Relaxed point defects in IrO3 (R-3c)

Each is one defect in a periodic cell, named by the atoms that it adds and removes. Nearby atoms may have rearranged, and its site needn't be the most stable one. Unless it was free, the lattice is the bulk crystal's, which may come from another functional.

One interstitial S atom (Ir16O48S, net moment 2.3 μB), relaxed in r2SCAN with the lattice free:
65
Lattice="4.8162 8.3419 0 4.8162 -8.3419 0 0 5.5613 -8.6423" pbc="T T T"
Ir 4.818 5.574 -8.634
O 5.508 -1.419 -7.578
O 3.234 0.131 -7.578
O 5.713 1.326 -7.578
O 3.131 2.84 -7.597
O 8.029 5.479 -7.597
O 3.295 8.402 -7.597
O 8.221 2.857 -7.541
O 0.764 3.985 -7.541
O 5.595 4.221 -7.54
O 3.259 5.578 -7.54
O 5.601 6.923 -7.54
O 5.469 9.879 -7.541
S 4.818 11.135 -6.692
Ir 4.818 0.013 -6.506
Ir 2.521 4.215 -6.456
Ir 7.143 4.263 -6.456
Ir 4.79 8.243 -6.456
O 1.349 2.799 -5.592
O 8.955 3.957 -5.592
O 4.15 9.965 -5.592
O 3.953 -1.308 -5.438
O 6.394 -0.076 -5.438
O 4.107 1.422 -5.438
O 6.441 2.879 -5.398
O 4.039 4.164 -5.384
O 1.673 5.516 -5.398
O 6.429 5.604 -5.384
O 3.987 6.954 -5.384
O 6.341 8.327 -5.398
Ir 2.416 -1.364 -4.311
Ir 7.212 -1.38 -4.311
Ir 4.827 2.782 -4.311
Ir 4.818 -5.549 -4.025
O 3.28 -2.705 -3.255
O 7.941 0.04 -3.255
O 3.233 2.703 -3.255
O 5.577 4.181 -3.261
O 3.233 5.613 -3.261
O 5.645 6.927 -3.261
O 5.653 -1.412 -3.23
O 3.167 0.002 -3.23
O 5.635 1.448 -3.23
O 5.63 -4.162 -3.127
O 0.797 1.397 -3.127
O 8.028 2.803 -3.127
Ir 4.818 5.574 -2.216
Ir 4.836 -2.719 -2.125
Ir 2.443 1.363 -2.125
Ir 7.175 1.394 -2.125
O 3.975 4.218 -1.166
O 6.414 5.522 -1.166
O 4.065 6.982 -1.166
O 4.03 -4.127 -1.091
O 4.062 -1.362 -1.065
O 6.387 0.045 -1.065
O 4.006 1.355 -1.065
O 8.798 1.4 -1.091
O 1.627 2.765 -1.091
O 6.444 -2.825 -1.027
O 1.548 0.024 -1.026
O 6.463 2.839 -1.027
Ir 2.473 -4.095 -0.075
Ir 9.548 0.035 -0.075
Ir 2.434 4.097 -0.075
